Relaxed structures: I4/mmm In(001) on Pm-3n Nb3Pt(100)

5 cells of In(001) on 2 of Nb3Pt(100), with [2-10] along [011]; the film is strained by −1.3% and −1.3% in the plane and +3.2% along its normal. The learned potential PET-MAD placed the film on the substrate, for up to three pairs of terminations. DFT then relaxed up to 6 Å on each side of the interface, with the rest of the substrate held and the rest of the film rigid, and the same atoms of each slab alone.

The interface (In25Nb30Pt10), relaxed in r2SCAN+rVV10:
65
Lattice="5.1591 5.1591 0 -5.1591 5.1591 0 0 0 35.84" pbc="T T F"
Nb -3.895 5.174 6.704
Nb -1.265 5.176 6.705
Nb 1.264 5.174 6.704
Nb 3.894 5.176 6.705
Pt -2.59 2.593 6.756
Pt 2.569 2.593 6.756
Nb -0.007 2.59 7.706
Nb -0.007 7.749 7.706
Pt -0.002 0.004 9.187
Nb -2.585 3.88 9.182
Nb 2.574 3.88 9.182
Pt -0.002 5.163 9.187
Nb -2.584 6.453 9.182
Nb 2.575 6.453 9.182
Nb -0.004 2.582 10.367
Nb -0.004 7.741 10.367
Pt -2.58 2.58 11.714
Pt 2.579 2.579 11.714
Nb -3.869 5.159 11.714
Nb -1.29 5.159 11.714
Nb 1.29 5.159 11.714
Nb 3.869 5.159 11.714
Nb -0.005 2.572 12.977
Nb 0.009 7.735 12.96
Nb -2.576 3.865 14.286
Nb 2.582 3.874 14.286
Pt 0.005 5.146 14.297
Pt 5.146 5.153 14.305
Nb -2.577 6.441 14.266
Nb 2.592 6.443 14.294
Nb 0.013 7.734 15.524
Nb 0.003 2.578 15.576
Pt -2.555 2.585 16.701
Pt -2.574 7.704 16.691
Nb 1.275 5.13 16.901
Nb 3.892 5.124 16.939
Nb -3.882 5.196 16.87
Nb -1.263 5.186 16.898
Nb 0.104 7.771 18.032
Nb -0.044 2.613 18.14
In 2.682 3.146 19.336
In -2.584 3.988 19.259
In 2.563 6.375 19.328
In -5.12 5.196 19.68
In -0.107 5.321 19.707
In 0.613 2.516 21.412
In -1.594 6.618 22.06
In -2.196 3.312 22.241
In 1.671 5.494 22.282
In -0.264 9.469 22.462
In -1.13 1.183 24.843
In 2.997 3.247 24.843
In -0.098 4.279 24.843
In -3.194 5.31 24.843
In 0.933 7.374 24.843
In 0.931 2.207 27.235
In -2.164 3.239 27.235
In 1.963 5.302 27.235
In -1.132 6.334 27.235
In -0.101 9.43 27.235
In -1.132 1.177 29.639
In 2.995 3.241 29.639
In -0.101 4.273 29.639
In -3.196 5.305 29.639
In 0.931 7.368 29.639

The strained slab of I4/mmm In(001) alone (In25), relaxed in r2SCAN+rVV10:
25
Lattice="5.1591 5.1591 0 -5.1591 5.1591 0 0 0 23.04" pbc="T T F"
In 2.991 3.19 6.394
In -0.104 4.222 6.394
In -3.2 5.254 6.394
In 4.023 6.286 6.394
In 0.928 7.317 6.394
In 0.928 2.158 8.902
In -2.167 3.19 8.902
In 1.96 5.254 8.902
In -1.136 6.285 8.902
In -0.104 9.381 8.902
In -1.131 1.13 11.519
In 2.996 3.194 11.519
In -0.1 4.226 11.519
In -3.195 5.258 11.519
In 0.932 7.321 11.519
In 0.93 2.154 13.911
In -2.165 3.186 13.911
In 1.962 5.25 13.911
In -1.134 6.282 13.911
In -0.102 9.377 13.911
In 2.994 3.188 16.315
In -0.102 4.22 16.315
In -3.197 5.252 16.315
In 4.026 6.284 16.315
In 0.93 7.316 16.315

The interface (In25Nb30Pt10), relaxed in r2SCAN+rVV10:
65
Lattice="5.1591 5.1591 0 -5.1591 5.1591 0 0 0 38.4" pbc="T T F"
Nb -0.014 2.563 7.547
Nb -0.014 7.723 7.547
Pt -0.004 5.148 8.646
Pt -0.004 10.307 8.646
Nb -2.583 3.851 8.749
Nb 2.576 3.851 8.749
Nb -2.588 6.466 8.755
Nb 2.571 6.466 8.755
Nb 0.001 2.571 9.973
Nb 0.001 7.73 9.973
Nb -3.867 5.154 11.211
Nb -1.287 5.157 11.215
Nb 1.292 5.154 11.211
Nb 3.872 5.157 11.215
Pt -2.576 2.578 11.268
Pt -2.576 7.737 11.268
Nb 0.005 2.58 12.563
Nb 0.005 7.739 12.563
Pt 0 0 13.812
Nb -2.579 3.869 13.812
Nb 2.579 3.869 13.812
Pt 0 5.159 13.812
Nb -2.579 6.449 13.812
Nb 2.579 6.449 13.812
Nb 0 2.58 15.086
Nb 0 7.738 15.086
Pt -2.579 2.58 16.394
Pt 2.58 2.58 16.389
Nb -3.855 5.159 16.381
Nb -1.287 5.156 16.407
Nb 1.288 5.161 16.406
Nb 3.856 5.159 16.381
Nb -0.007 2.602 17.625
Nb 0.008 7.715 17.624
Pt -5.159 5.158 18.802
Pt 0.001 5.158 18.863
Nb -2.619 3.854 18.975
Nb 2.578 3.851 18.959
Nb -2.577 6.466 18.957
Nb 2.62 6.463 18.974
In 0.044 2.3 20.429
In -0.044 8.015 20.428
In 1.492 5.128 21.379
In -1.493 5.189 21.38
In 2.575 7.739 22.033
In -2.578 7.738 22.265
In -0.079 3.312 23.762
In -3.568 5.066 23.797
In 3.55 5.25 23.807
In 0.075 6.985 23.766
In 0.506 1.538 26.345
In 1.537 4.633 26.345
In -1.558 5.665 26.345
In 2.569 7.729 26.345
In -0.526 8.761 26.345
In -0.528 3.593 28.737
In -3.624 4.625 28.737
In 3.599 5.657 28.737
In 0.503 6.689 28.737
In -2.592 7.721 28.737
In 0.503 1.532 31.141
In 1.535 4.628 31.141
In -1.56 5.659 31.141
In 2.567 7.723 31.141
In -0.528 8.755 31.141
